Relaxed surfaces of La7Te8 (Fm-3m)

Miller indices refer to the conventional cell with roughly a = 13.1 Å. A slab's termination, or an adsorbate's site, needn't be the most stable one. Unless it was free, the lattice is the bulk crystal's, which may come from another functional.

A (100) slab (14 La and 16 Te atoms), relaxed in r2SCAN+rVV10 with the first 15 atoms held:
30
Lattice="9.11 0 0 0 9.11 0 0 0 25.3602" pbc="T T F"
La 0 0 11.098
La 4.555 0 11.098
Te 2.318 2.318 11.098
Te 6.792 2.318 11.098
La 0 4.555 11.098
Te 2.318 6.792 11.098
Te 6.792 6.792 11.098
Te 4.555 0 14.319
La 2.278 2.278 14.319
La 6.833 2.278 14.319
Te 0 4.555 14.319
Te 4.555 4.555 14.262
La 2.278 6.833 14.319
La 6.833 6.833 14.319
Te 0 0 14.377
Te 4.555 4.555 7.488
Te 0 0 7.681
Te 4.555 0 7.716
Te 0 4.555 7.716
La 2.272 2.272 8.04
La 6.838 2.272 8.04
La 2.272 6.838 8.04
La 6.838 6.838 8.04
La 4.555 0 17.399
La 0 4.555 17.399
La 4.555 4.555 17.39
Te 2.29 2.29 17.628
Te 6.82 2.29 17.628
Te 2.29 6.82 17.628
Te 6.82 6.82 17.628
